Relaxed structures from a DFT study of Mg on Sn's site in SnO2 (P42/mnm)

They can include metastable forms and reference structures, such as a clean host or a free molecule. Learned potentials proposed many of the starting structures, and made any amorphous part.

A periodic cell (MgO80Sn39, net moment 2 μB), relaxed in HSE06:
120
Lattice="9.5091 -4.7546 -6.3757 -4.7546 -9.5091 6.3757 -9.5091 4.7546 -6.3757" pbc="T T T"
O 0.956 -0.953 -11.105
O -1.459 -1.423 -9.574
O -3.282 1.45 -9.585
O 1.477 -3.333 -9.546
Sn 0.092 -0.088 -9.54
O -3.84 -5.661 -7.971
O -0.913 -3.814 -7.972
O 3.861 -3.842 -7.961
Sn -2.374 -2.368 -7.975
Sn 2.402 -2.407 -7.963
O -3.83 -0.917 -7.968
O -5.666 0.924 -7.977
O 0.955 -0.95 -7.925
O -3.344 -8.029 -6.375
O -1.452 -6.192 -6.376
O 3.3 -6.223 -6.376
Sn -0.003 -4.752 -6.376
Sn 4.77 -4.782 -6.376
Sn -4.744 -4.743 -6.376
O -3.296 -3.287 -6.376
O 1.483 -3.332 -6.376
O 6.226 -3.296 -6.375
O -6.214 -1.452 -6.376
O -1.455 -1.447 -6.376
Sn -4.758 0.008 -6.376
O -8.037 1.432 -6.376
O -3.274 1.442 -6.375
Mg -9.356 4.601 -6.376
O -5.682 -8.578 -4.791
O -0.926 -8.599 -4.794
O 3.818 -8.595 -4.776
Sn -7.201 -7.054 -4.786
Sn -2.399 -7.149 -4.813
Sn 2.367 -7.138 -4.783
Sn 7.161 -7.119 -4.81
O -3.84 -5.661 -4.78
O 0.915 -5.686 -4.785
O 5.684 -5.678 -4.777
O -5.686 -3.829 -4.787
O -0.913 -3.814 -4.78
O 3.861 -3.842 -4.791
Sn -7.139 -2.373 -4.782
Sn -2.374 -2.368 -4.776
Sn 2.402 -2.407 -4.788
O -8.599 -0.933 -4.778
O -3.83 -0.917 -4.783
O 0.955 -0.95 -4.827
O -5.666 0.924 -4.774
Sn -7.139 2.377 -4.774
O -1.43 -10.984 -3.17
Sn -0.019 -9.498 -3.201
Sn 4.762 -9.488 -3.184
O 1.446 -8.055 -3.186
O -3.335 -8.039 -3.202
O 6.221 -8.036 -3.199
O -6.202 -6.215 -3.21
O -1.473 -6.215 -3.209
O 3.297 -6.216 -3.19
Sn -0.004 -4.765 -3.194
Sn 4.756 -4.765 -3.187
Sn -9.528 -4.743 -3.174
Sn -4.747 -4.733 -3.192
O -8.063 -3.3 -3.189
O -3.288 -3.281 -3.176
O 1.477 -3.333 -3.206
O -10.982 -1.461 -3.166
O -6.212 -1.462 -3.185
O -1.459 -1.423 -3.177
Sn 0.092 -0.088 -3.211
Sn -9.513 -0.01 -3.182
Sn -4.753 -0.01 -3.188
O -3.282 1.45 -3.166
Sn 2.308 -11.809 -1.589
O 0.892 -10.382 -1.582
O -5.65 -8.608 -1.62
O -0.956 -8.572 -1.61
O 3.823 -8.584 -1.589
Sn -7.108 -7.149 -1.602
Sn -2.396 -7.109 -1.604
Sn 2.37 -7.128 -1.594
O -8.57 -5.688 -1.604
O -3.848 -5.67 -1.599
O 0.91 -5.688 -1.597
O -10.435 -3.844 -1.581
O -5.692 -3.841 -1.599
O -0.916 -3.84 -1.6
Sn -11.908 -2.394 -1.562
Sn -7.143 -2.383 -1.593
Sn -2.348 -2.364 -1.566
Sn 2.37 -2.377 -1.602
O 0.956 -0.953 -1.646
O -8.595 -0.932 -1.59
O -3.825 -0.923 -1.598
O -1.433 -10.978 0
O 3.297 -10.965 0
Sn -4.756 -9.499 0
Sn -0.056 -9.457 0
O -3.305 -8.04 0
O 1.437 -8.043 0
O -10.944 -6.238 0
O -6.193 -6.231 0
O -1.465 -6.203 0
Sn -9.502 -4.784 0
Sn 0.004 -4.753 0
Sn -4.763 -4.747 0
O -8.055 -3.314 0
O -3.309 -3.312 0
O -1.467 -1.426 0
O 0.892 -10.382 1.582
O -5.65 -8.608 1.62
O -0.956 -8.572 1.61
Sn -7.108 -7.149 1.602
Sn -2.396 -7.109 1.604
O -8.57 -5.688 1.605
O -3.848 -5.67 1.6
O -0.916 -3.84 1.6
O -1.43 -10.984 3.171
O -3.335 -8.039 3.202
O -6.202 -6.215 3.21
O -5.682 -8.579 4.791

A periodic cell (MgO80Sn39, charge -1, net moment 1 μB), relaxed in HSE06:
120
Lattice="9.5091 -4.7546 -6.3757 -4.7546 -9.5091 6.3757 -9.5091 4.7546 -6.3757" pbc="T T T"
O 0.935 -0.935 -11.128
O -1.465 -1.426 -9.57
O -3.286 1.452 -9.581
O 1.462 -3.32 -9.547
Sn 0.091 -0.091 -9.542
O -3.838 -5.659 -7.972
O -0.916 -3.813 -7.97
O 3.841 -3.848 -7.959
Sn -2.382 -2.366 -7.973
Sn 2.397 -2.406 -7.959
O -3.841 -0.914 -7.969
O -5.681 0.932 -7.976
O 0.951 -0.95 -7.919
O -3.309 -8.032 -6.351
O -1.442 -6.197 -6.381
O 3.3 -6.217 -6.373
Sn -4.747 -4.755 -6.372
Sn -0.005 -4.754 -6.375
Sn 4.768 -4.766 -6.369
O -3.3 -3.292 -6.374
O 1.465 -3.316 -6.367
O 6.21 -3.292 -6.354
O -6.216 -1.45 -6.376
O -1.46 -1.452 -6.375
Sn -4.769 0.018 -6.376
O -8.037 1.428 -6.374
O -3.285 1.45 -6.386
O -5.689 -8.572 -4.777
O -0.9 -8.604 -4.77
O 3.828 -8.587 -4.785
Sn -2.376 -7.157 -4.807
Sn -7.201 -7.055 -4.787
Sn 2.37 -7.138 -4.783
Sn 7.149 -7.126 -4.807
O -3.824 -5.662 -4.775
O 0.915 -5.69 -4.782
O 5.668 -5.679 -4.768
O -5.68 -3.828 -4.78
O -0.921 -3.83 -4.78
O 3.837 -3.831 -4.788
Sn -7.135 -2.374 -4.781
Sn -2.38 -2.374 -4.773
Sn 2.371 -2.375 -4.776
O -8.596 -0.934 -4.779
O -3.842 -0.919 -4.79
O 0.922 -0.922 -4.773
O -5.688 0.926 -4.778
Sn -7.158 2.396 -4.779
O -1.436 -10.985 -3.17
Sn 0.024 -9.54 -3.185
Sn 4.755 -9.498 -3.189
O 1.462 -8.066 -3.184
O -3.324 -8.048 -3.195
O 6.217 -8.041 -3.197
O -6.196 -6.217 -3.207
O -1.463 -6.221 -3.2
O 3.292 -6.212 -3.189
Sn -0.004 -4.761 -3.19
Sn -9.532 -4.736 -3.175
Sn -4.738 -4.741 -3.189
Sn 4.741 -4.75 -3.188
O -8.06 -3.295 -3.186
O -3.295 -3.285 -3.168
O 1.478 -3.34 -3.201
O -10.969 -1.462 -3.161
O -6.21 -1.457 -3.187
O -1.463 -1.457 -3.198
Sn -9.515 -0.011 -3.18
Sn -4.754 0.004 -3.192
O -3.317 1.469 -3.198
Sn 2.43 -11.933 -1.596
O 0.945 -10.445 -1.579
O -5.648 -8.613 -1.612
O -0.926 -8.593 -1.609
O 3.838 -8.576 -1.588
Sn -7.107 -7.149 -1.603
Sn -2.381 -7.13 -1.6
Sn 2.376 -7.133 -1.593
O -8.568 -5.68 -1.605
O -3.84 -5.684 -1.599
O 0.911 -5.693 -1.595
O -10.431 -3.838 -1.58
O -5.69 -3.845 -1.6
O -0.92 -3.842 -1.597
Sn -11.928 -2.405 -1.563
Sn -7.133 -2.38 -1.592
Sn 2.352 -2.358 -1.6
Sn -2.342 -2.339 -1.567
O 0.951 -0.954 -1.643
O -8.58 -0.92 -1.589
O -3.839 -0.917 -1.597
Mg 0.072 -0.073 -0.064
O -1.443 -10.974 0.005
O 3.298 -10.956 0.021
Sn -4.754 -9.506 0.023
Sn -0.014 -9.499 -0.015
O 1.453 -8.054 0
O -3.294 -8.049 0
O -10.941 -6.236 0.002
O -6.195 -6.223 -0.009
O -1.456 -6.209 -0.003
Sn -9.508 -4.775 0
Sn -4.753 -4.753 -0.003
Sn 0.003 -4.75 0
O -8.053 -3.309 -0.002
O -3.313 -3.313 -0.008
O -1.474 -1.448 0.024
O 0.901 -10.385 1.597
O -5.67 -8.588 1.603
O -0.925 -8.577 1.588
Sn -7.117 -7.141 1.595
Sn -2.376 -7.12 1.604
O -8.568 -5.686 1.586
O -3.833 -5.67 1.595
O -0.923 -3.851 1.603
O -1.423 -10.985 3.174
Sn -4.75 -9.51 3.243
O -3.289 -8.046 3.18
O -6.218 -6.185 3.179
O -5.674 -8.585 4.763

A periodic cell (MgO80Sn39, charge -2), relaxed in HSE06:
120
Lattice="9.5091 -4.7546 -6.3757 -4.7546 -9.5091 6.3757 -9.5091 4.7546 -6.3757" pbc="T T T"
O 0.931 -0.936 -11.128
O 1.463 -3.327 -9.551
O -1.471 -1.457 -9.551
Sn 0.001 0 -9.622
O -3.323 1.475 -9.549
O -3.825 -5.658 -7.976
O -0.926 -3.827 -7.97
O 3.816 -3.833 -7.962
Sn -2.39 -2.37 -7.976
Sn 2.364 -2.371 -7.972
O -3.855 -0.913 -7.963
O 0.916 -0.919 -7.972
O -5.703 0.935 -7.972
O -3.275 -8.039 -6.376
O -1.434 -6.198 -6.376
O 3.3 -6.208 -6.376
Sn -4.753 -4.763 -6.376
Sn -0.008 -4.753 -6.376
Sn 4.763 -4.746 -6.376
O -3.305 -3.294 -6.376
O 1.445 -3.297 -6.376
O 6.188 -3.277 -6.376
O -1.468 -1.453 -6.376
O -6.22 -1.446 -6.376
Sn -4.78 0.029 -6.376
Sn 0.001 0 -6.376
O -8.041 1.428 -6.376
O -3.299 1.459 -6.376
O -5.685 -8.573 -4.753
O -0.898 -8.595 -4.771
O 3.829 -8.587 -4.784
Sn -7.086 -7.17 -4.78
Sn -2.398 -7.164 -4.806
Sn 2.378 -7.132 -4.784
Sn 7.154 -7.099 -4.806
O -3.825 -5.658 -4.775
O 0.927 -5.676 -4.784
O 5.655 -5.668 -4.771
O -5.666 -3.817 -4.781
O -0.926 -3.827 -4.782
O 3.816 -3.833 -4.789
Sn -7.131 -2.377 -4.782
Sn -2.39 -2.37 -4.776
Sn 2.364 -2.371 -4.78
O -8.596 -0.937 -4.781
O -3.854 -0.913 -4.788
O 0.916 -0.919 -4.78
O -5.703 0.935 -4.78
Sn -7.176 2.416 -4.78
O -1.43 -10.983 -3.174
Sn 0.017 -9.53 -3.185
Sn 4.763 -9.503 -3.192
O -3.283 -8.051 -3.176
O 1.463 -8.058 -3.188
O 6.208 -8.042 -3.205
O -6.215 -6.182 -3.175
O -1.452 -6.221 -3.205
O 3.293 -6.205 -3.188
Sn -9.492 -4.775 -3.191
Sn -0.007 -4.761 -3.192
Sn -4.746 -4.748 -3.184
Sn 4.739 -4.733 -3.184
O -8.046 -3.303 -3.188
O -3.301 -3.287 -3.171
O 1.463 -3.326 -3.201
O -10.961 -1.466 -3.171
O -6.216 -1.451 -3.188
O -1.47 -1.457 -3.2
Sn -9.516 -0.006 -3.184
Sn -4.77 0.021 -3.191
O -3.323 1.475 -3.202
Sn 0.001 0 -3.13
Sn 2.423 -11.925 -1.596
O 0.95 -10.444 -1.596
O -5.669 -8.59 -1.596
O -0.899 -8.595 -1.588
O 3.843 -8.571 -1.595
Sn -7.117 -7.137 -1.596
Sn -2.363 -7.139 -1.6
Sn 2.378 -7.132 -1.594
O -8.569 -5.675 -1.587
O -3.826 -5.682 -1.594
O 0.913 -5.692 -1.595
O -0.928 -3.851 -1.601
O -10.407 -3.84 -1.605
O -5.68 -3.833 -1.592
Sn -11.907 -2.41 -1.57
Sn -7.131 -2.377 -1.592
Sn -2.355 -2.344 -1.57
Sn 2.333 -2.338 -1.596
O -8.582 -0.921 -1.591
O -3.854 -0.914 -1.605
O 0.931 -0.936 -1.623
O -1.454 -10.968 0
O 3.288 -10.937 0
Sn 0.027 -9.538 0
O -3.285 -8.055 0
O 1.467 -8.062 0
O -10.941 -6.231 0
O -6.198 -6.212 0
O -1.448 -6.214 0
Sn -9.516 -4.763 0
Sn -4.745 -4.756 0
Sn 0 -4.745 0
O -8.053 -3.3 0
O -3.319 -3.31 0
O -1.478 -1.47 0
Mg 0.001 0 0
O 0.95 -10.444 1.596
O -5.669 -8.59 1.596
O -0.899 -8.595 1.587
Sn -7.117 -7.137 1.596
Sn -2.363 -7.139 1.6
O -8.569 -5.675 1.586
O -3.826 -5.682 1.594
O -0.928 -3.851 1.601
O -1.43 -10.983 3.173
O -3.283 -8.051 3.176
O -6.216 -6.182 3.175
O -5.685 -8.573 4.753

A periodic cell (MgO80Sn39, net moment 2 μB), relaxed in DD-r2SCAN (24.3% exact exchange):
120
Lattice="9.4416 -4.7208 -6.343 -4.7208 -9.4416 6.343 -9.4416 4.7208 -6.343" pbc="T T T"
O 0.954 -0.951 -11.046
O 1.467 -3.314 -9.497
O -1.446 -1.411 -9.525
Sn 0.094 -0.09 -9.491
O -3.258 1.437 -9.538
O -3.809 -5.625 -7.931
O -0.905 -3.787 -7.931
O 3.835 -3.815 -7.92
Sn -2.354 -2.353 -7.935
Sn 2.387 -2.392 -7.922
O -3.798 -0.914 -7.928
O 0.952 -0.947 -7.884
O -5.624 0.917 -7.937
O -3.324 -7.975 -6.343
O 3.281 -6.178 -6.343
O -1.44 -6.148 -6.343
Sn -4.708 -4.712 -6.343
Sn -0.001 -4.72 -6.343
Sn 4.74 -4.749 -6.343
O -3.272 -3.267 -6.343
O 1.473 -3.313 -6.343
O 6.181 -3.275 -6.343
O -6.165 -1.441 -6.343
O -1.441 -1.436 -6.343
Sn -4.721 0.006 -6.343
O -7.977 1.416 -6.343
O -3.25 1.429 -6.343
Mg -9.283 4.563 -6.343
O -5.642 -8.517 -4.768
O -0.92 -8.537 -4.771
O 3.79 -8.533 -4.752
Sn -2.382 -7.102 -4.79
Sn 2.352 -7.088 -4.758
Sn 7.115 -7.069 -4.786
Sn -7.149 -7.004 -4.762
O -3.809 -5.625 -4.756
O 0.912 -5.65 -4.761
O 5.649 -5.64 -4.753
O -5.645 -3.802 -4.763
O -0.905 -3.787 -4.755
O 3.835 -3.815 -4.767
Sn -7.086 -2.358 -4.758
Sn -2.355 -2.353 -4.751
Sn 2.387 -2.392 -4.764
O -8.534 -0.931 -4.754
O -3.798 -0.914 -4.759
O 0.952 -0.947 -4.803
Sn -7.084 2.356 -4.75
O -5.624 0.917 -4.75
O -1.416 -10.907 -3.154
Sn -0.017 -9.431 -3.185
Sn 4.73 -9.422 -3.168
O -3.313 -7.985 -3.186
O 1.436 -8 -3.17
O 6.178 -7.982 -3.184
O -6.154 -6.17 -3.195
O -1.46 -6.171 -3.194
O 3.278 -6.171 -3.174
Sn -9.459 -4.71 -3.158
Sn -4.712 -4.701 -3.175
Sn -0.003 -4.733 -3.178
Sn 4.726 -4.733 -3.172
O -8.006 -3.279 -3.174
O -3.264 -3.261 -3.159
O 1.467 -3.314 -3.19
O -6.164 -1.45 -3.169
O -1.446 -1.411 -3.162
Sn 0.094 -0.09 -3.195
Sn -9.444 -0.012 -3.166
Sn -4.716 -0.012 -3.172
O -10.901 -1.45 -3.15
O -3.258 1.437 -3.149
Sn 2.292 -11.725 -1.581
O 0.888 -10.31 -1.573
O -5.61 -8.546 -1.612
O -0.95 -8.51 -1.603
O 3.796 -8.523 -1.581
Sn -7.056 -7.099 -1.594
Sn -2.378 -7.059 -1.596
Sn 2.356 -7.079 -1.586
O -8.505 -5.65 -1.597
O 0.907 -5.651 -1.589
O -3.818 -5.632 -1.591
O -10.361 -3.817 -1.573
O -5.651 -3.813 -1.591
O -0.909 -3.813 -1.592
Sn -11.824 -2.381 -1.553
Sn -7.09 -2.367 -1.585
Sn 2.358 -2.365 -1.593
Sn -2.327 -2.348 -1.557
O 0.954 -0.951 -1.64
O -8.53 -0.929 -1.582
O -3.793 -0.919 -1.591
O -1.419 -10.899 0
O 3.277 -10.886 0
Sn -4.721 -9.433 0
Sn -0.055 -9.389 0
O -3.282 -7.986 0
O 1.426 -7.989 0
O -10.86 -6.196 0
O -6.145 -6.185 0
O -1.451 -6.159 0
Sn -9.432 -4.751 0
Sn -4.727 -4.713 0
Sn 0.006 -4.721 0
O -7.998 -3.294 0
O -3.284 -3.291 0
O -1.452 -1.413 0
O 0.888 -10.31 1.573
O -5.61 -8.546 1.612
O -0.95 -8.51 1.602
Sn -7.056 -7.099 1.594
Sn -2.378 -7.059 1.596
O -8.504 -5.65 1.597
O -3.818 -5.632 1.591
O -0.909 -3.813 1.592
O -1.416 -10.907 3.154
O -3.313 -7.985 3.185
O -6.154 -6.17 3.195
O -5.642 -8.517 4.768

A periodic cell (MgO80Sn39, charge -1, net moment 1 μB), relaxed in DD-r2SCAN (24.3% exact exchange):
120
Lattice="9.4416 -4.7208 -6.343 -4.7208 -9.4416 6.343 -9.4416 4.7208 -6.343" pbc="T T T"
O 0.93 -0.931 -11.069
O 1.45 -3.298 -9.498
O -1.454 -1.412 -9.52
Sn 0.092 -0.091 -9.491
O -3.265 1.441 -9.532
O -3.81 -5.62 -7.931
O -0.912 -3.784 -7.929
O 3.812 -3.819 -7.918
Sn 2.38 -2.39 -7.918
Sn -2.366 -2.349 -7.932
O -3.812 -0.908 -7.928
O 0.946 -0.945 -7.877
O -5.641 0.926 -7.934
O -3.264 1.439 -6.353
O -3.292 -7.978 -6.317
O -1.433 -6.152 -6.349
O 3.279 -6.171 -6.34
Sn -4.714 -4.721 -6.339
Sn -0.006 -4.72 -6.342
Sn 4.734 -4.732 -6.336
O -3.278 -3.27 -6.342
O 1.452 -3.294 -6.334
O 6.163 -3.268 -6.319
O -6.171 -1.437 -6.343
O -1.449 -1.439 -6.342
Sn -4.735 0.018 -6.343
O -7.981 1.414 -6.341
O -5.652 -8.508 -4.752
O 3.799 -8.522 -4.76
Sn -2.361 -7.107 -4.782
Sn 2.352 -7.086 -4.758
Sn 7.1 -7.074 -4.782
Sn -7.153 -7.001 -4.762
O 0.909 -5.651 -4.758
O -3.795 -5.623 -4.75
O -5.641 -3.798 -4.755
O -0.918 -3.801 -4.756
O 3.808 -3.802 -4.763
Sn -7.085 -2.357 -4.756
Sn 2.354 -2.358 -4.751
O -8.534 -0.929 -4.754
O -3.813 -0.914 -4.765
O -5.649 0.921 -4.752
Sn -7.106 2.378 -4.755
O -0.897 -8.541 -4.745
O 5.631 -5.64 -4.743
Sn -2.363 -2.357 -4.749
O 0.917 -0.917 -4.748
O -1.425 -10.905 -3.153
Sn 0.022 -9.471 -3.168
Sn 4.721 -9.429 -3.172
O -3.305 -7.991 -3.178
O 1.45 -8.01 -3.167
O 6.171 -7.985 -3.181
O -6.151 -6.17 -3.191
O -1.452 -6.175 -3.183
O 3.27 -6.165 -3.172
Sn -9.466 -4.7 -3.158
Sn -4.704 -4.706 -3.172
Sn -0.005 -4.728 -3.173
Sn 4.708 -4.716 -3.172
O -8.006 -3.272 -3.17
O -3.273 -3.262 -3.151
O 1.466 -3.319 -3.184
O -6.165 -1.444 -3.17
O -1.45 -1.444 -3.182
Sn -9.449 -0.012 -3.163
Sn -4.72 0.004 -3.175
O -3.296 1.458 -3.18
O -10.891 -1.45 -3.144
Sn 2.409 -11.845 -1.586
O 0.939 -10.372 -1.57
O -5.61 -8.549 -1.604
O -0.923 -8.529 -1.601
O 3.809 -8.512 -1.579
Sn -7.057 -7.097 -1.595
Sn -2.365 -7.078 -1.592
Sn 2.358 -7.081 -1.585
O 0.905 -5.655 -1.587
O -8.506 -5.64 -1.597
O -3.811 -5.644 -1.59
O -10.361 -3.808 -1.572
O -5.652 -3.815 -1.591
O -0.915 -3.812 -1.589
Sn -11.847 -2.39 -1.554
Sn -7.083 -2.362 -1.584
Sn -2.323 -2.319 -1.558
Sn 2.337 -2.344 -1.59
O -8.518 -0.915 -1.58
O -3.809 -0.911 -1.589
O 0.947 -0.949 -1.637
Mg 0.073 -0.073 -0.066
O -1.432 -10.894 0.006
O 3.274 -10.874 0.022
Sn -4.721 -9.437 0.024
Sn -0.016 -9.429 -0.014
O -3.273 -7.993 0
O 1.44 -7.998 0
O -10.859 -6.192 0.002
O -6.149 -6.175 -0.008
O -1.445 -6.163 -0.004
Sn -9.441 -4.74 0.001
Sn -4.719 -4.717 -0.003
Sn 0.002 -4.716 0.001
O -7.998 -3.286 -0.002
O -3.29 -3.288 -0.008
O -1.461 -1.433 0.024
O 0.893 -10.309 1.589
O -5.632 -8.524 1.596
O -0.923 -8.512 1.58
Sn -7.067 -7.088 1.587
Sn -2.361 -7.068 1.596
O -8.506 -5.646 1.578
O -3.805 -5.63 1.587
O -0.919 -3.821 1.596
O -1.411 -10.905 3.159
Sn -4.717 -9.442 3.227
O -3.269 -7.991 3.163
O -6.173 -6.138 3.164
O -5.637 -8.52 4.738

A periodic cell (MgO80Sn39, charge -2), relaxed in DD-r2SCAN (24.3% exact exchange):
120
Lattice="9.4416 -4.7208 -6.343 -4.7208 -9.4416 6.343 -9.4416 4.7208 -6.343" pbc="T T T"
O 0.927 -0.932 -11.069
Sn 0 0 -9.573
O 1.45 -3.306 -9.502
O -1.458 -1.445 -9.5
O -3.303 1.463 -9.5
O -3.797 -5.62 -7.936
O -0.923 -3.799 -7.928
O 3.786 -3.806 -7.921
Sn -2.374 -2.353 -7.935
Sn 2.346 -2.356 -7.931
O -3.826 -0.909 -7.922
O 0.911 -0.915 -7.931
O -5.665 0.929 -7.931
O -3.257 -7.986 -6.343
O -1.425 -6.155 -6.343
O 3.277 -6.163 -6.343
Sn -4.72 -4.73 -6.343
Sn -0.01 -4.72 -6.343
Sn 4.729 -4.713 -6.343
O -3.284 -3.273 -6.343
O 1.432 -3.276 -6.343
O 6.138 -3.254 -6.343
O -6.175 -1.434 -6.343
O -1.456 -1.441 -6.343
Sn -4.746 0.028 -6.343
Sn 0 0 -6.343
O -7.985 1.413 -6.343
O -3.278 1.447 -6.343
O 3.8 -8.524 -4.76
Sn -7.04 -7.116 -4.756
Sn -2.385 -7.117 -4.781
Sn 2.36 -7.081 -4.759
Sn 7.106 -7.046 -4.781
O 0.921 -5.639 -4.76
O -5.627 -3.787 -4.756
O -0.923 -3.799 -4.757
O 3.786 -3.806 -4.765
Sn -7.081 -2.36 -4.757
Sn -2.374 -2.353 -4.751
Sn 2.346 -2.356 -4.755
O -8.536 -0.934 -4.756
O -3.826 -0.909 -4.763
O 0.911 -0.915 -4.755
O -5.665 0.929 -4.755
Sn -7.123 2.395 -4.756
O -5.648 -8.509 -4.726
O -0.896 -8.532 -4.746
O -3.797 -5.62 -4.75
O 5.616 -5.63 -4.746
O -1.418 -10.905 -3.157
Sn 0.015 -9.462 -3.168
Sn 4.729 -9.435 -3.176
O -3.263 -7.997 -3.157
O 1.45 -8.003 -3.171
O 6.162 -7.986 -3.189
O -1.442 -6.176 -3.189
O 3.27 -6.16 -3.171
O -6.171 -6.135 -3.159
Sn -9.426 -4.741 -3.174
Sn -4.712 -4.714 -3.167
Sn -0.009 -4.728 -3.176
Sn 4.705 -4.701 -3.168
O -7.992 -3.282 -3.171
O -3.279 -3.265 -3.153
O 1.45 -3.306 -3.183
O -10.884 -1.455 -3.154
O -6.171 -1.439 -3.171
O -1.458 -1.445 -3.185
Sn -9.451 -0.007 -3.167
Sn -4.737 0.02 -3.174
O -3.303 1.463 -3.185
Sn 0 0 -3.113
Sn 2.402 -11.837 -1.587
O 0.943 -10.37 -1.588
O -5.632 -8.527 -1.588
O -0.895 -8.532 -1.579
O 3.814 -8.508 -1.586
Sn -7.067 -7.086 -1.588
Sn -2.348 -7.088 -1.592
Sn 2.36 -7.081 -1.586
O 0.906 -5.654 -1.586
O -8.507 -5.636 -1.578
O -3.798 -5.643 -1.585
O -10.337 -3.811 -1.597
O -5.642 -3.803 -1.583
O -0.925 -3.822 -1.593
Sn -11.827 -2.396 -1.561
Sn -7.081 -2.36 -1.584
Sn -2.336 -2.325 -1.561
Sn 2.318 -2.325 -1.587
O -8.521 -0.918 -1.583
O -3.826 -0.91 -1.597
O 0.927 -0.932 -1.616
O -1.443 -10.889 0
O 3.264 -10.855 0
Sn 0.025 -9.47 0
O -3.265 -8 0
O 1.454 -8.007 0
O -10.86 -6.188 0
O -6.153 -6.165 0
O -1.438 -6.169 0
Sn -9.45 -4.728 0
Sn -4.711 -4.721 0
Sn -0.002 -4.712 0
O -7.999 -3.279 0
O -3.296 -3.286 0
O -1.464 -1.456 0
Mg 0 0 0
O 0.943 -10.37 1.588
O -5.632 -8.527 1.588
O -0.895 -8.532 1.58
Sn -7.067 -7.086 1.588
Sn -2.348 -7.088 1.592
O -8.507 -5.636 1.578
O -3.798 -5.643 1.586
O -0.925 -3.822 1.593
O -1.418 -10.905 3.157
O -3.263 -7.997 3.158
O -6.171 -6.135 3.16
O -5.648 -8.509 4.727

A periodic cell (MgO80Sn39, charge -2), relaxed in r2SCAN:
120
Lattice="9.5192 -4.7596 -6.4013 -4.7596 -9.5192 6.4013 -9.5192 4.7596 -6.4013" pbc="T T T"
O 0.929 -0.935 -11.18
Sn 0 0 -9.662
O 1.462 -3.331 -9.59
O -1.471 -1.457 -9.589
O -3.328 1.475 -9.588
O -3.828 -5.666 -8.008
O -0.93 -3.83 -8.002
O 3.817 -3.837 -7.994
Sn -2.394 -2.372 -8.008
Sn 2.365 -2.374 -8.003
O -3.859 -0.915 -7.995
O 0.917 -0.921 -8.005
O -5.712 0.937 -8.004
O -3.286 -8.054 -6.401
O -1.437 -6.207 -6.401
O 3.304 -6.214 -6.401
Sn -4.759 -4.768 -6.401
Sn -0.01 -4.758 -6.401
Sn 4.767 -4.751 -6.401
O -3.31 -3.299 -6.401
O 1.444 -3.302 -6.401
O 6.19 -3.28 -6.401
O -1.469 -1.454 -6.401
O -6.227 -1.447 -6.401
Sn -4.786 0.03 -6.401
Sn 0 0 -6.401
O -8.05 1.427 -6.401
O -3.304 1.46 -6.401
O -5.689 -8.584 -4.779
O -0.902 -8.603 -4.79
O 3.831 -8.596 -4.804
Sn -7.095 -7.178 -4.799
Sn -2.404 -7.175 -4.826
Sn 2.38 -7.139 -4.803
Sn 7.163 -7.104 -4.826
O -3.828 -5.666 -4.794
O 0.928 -5.683 -4.803
O 5.661 -5.676 -4.789
O -5.673 -3.819 -4.8
O -0.93 -3.83 -4.801
O 3.817 -3.837 -4.808
Sn -7.14 -2.38 -4.8
Sn -2.394 -2.372 -4.794
Sn 2.365 -2.375 -4.799
O -8.607 -0.94 -4.8
O -3.859 -0.915 -4.807
O 0.917 -0.921 -4.797
O -5.712 0.937 -4.798
Sn -7.185 2.418 -4.799
O -1.432 -10.995 -3.186
Sn 0.016 -9.54 -3.197
Sn 4.768 -9.512 -3.205
O -3.289 -8.062 -3.188
O 1.463 -8.068 -3.2
O 6.214 -8.051 -3.219
O -6.222 -6.188 -3.188
O -1.455 -6.228 -3.219
O 3.296 -6.211 -3.2
Sn -9.503 -4.781 -3.204
Sn -4.751 -4.753 -3.196
Sn -0.009 -4.766 -3.205
Sn 4.743 -4.739 -3.197
O -8.057 -3.308 -3.2
O -3.305 -3.291 -3.182
O 1.462 -3.331 -3.212
O -10.974 -1.468 -3.182
O -6.223 -1.452 -3.201
O -1.471 -1.457 -3.213
Sn -9.528 -0.007 -3.196
Sn -4.776 0.021 -3.204
O -3.328 1.475 -3.214
Sn 0 0 -3.141
Sn 2.425 -11.937 -1.602
O 0.952 -10.456 -1.603
O -5.677 -8.598 -1.604
O -0.901 -8.604 -1.594
O 3.847 -8.579 -1.601
Sn -7.125 -7.145 -1.602
Sn -2.367 -7.147 -1.607
Sn 2.38 -7.139 -1.6
O -8.577 -5.682 -1.592
O -3.83 -5.69 -1.6
O 0.912 -5.7 -1.601
O -0.932 -3.854 -1.607
O -10.421 -3.844 -1.611
O -5.688 -3.836 -1.597
Sn -11.923 -2.415 -1.575
Sn -7.14 -2.38 -1.598
Sn -2.356 -2.345 -1.575
Sn 2.334 -2.342 -1.602
O -8.592 -0.924 -1.597
O -3.858 -0.916 -1.611
O 0.929 -0.935 -1.622
O -1.456 -10.979 0
O 3.29 -10.946 0
Sn 0.026 -9.549 0
O -3.291 -8.066 0
O 1.467 -8.072 0
O -10.951 -6.24 0
O -6.204 -6.218 0
O -1.45 -6.22 0
Sn -9.527 -4.768 0
Sn -4.75 -4.761 0
Sn -0.001 -4.751 0
O -8.064 -3.305 0
O -3.323 -3.313 0
O -1.474 -1.465 0
Mg 0 0 0
O 0.952 -10.456 1.603
O -5.677 -8.598 1.604
O -0.901 -8.604 1.594
Sn -7.125 -7.145 1.603
Sn -2.367 -7.147 1.607
O -8.577 -5.682 1.593
O -3.83 -5.69 1.601
O -0.932 -3.854 1.607
O -1.432 -10.995 3.187
O -3.289 -8.062 3.189
O -6.222 -6.188 3.189
O -5.689 -8.584 4.779
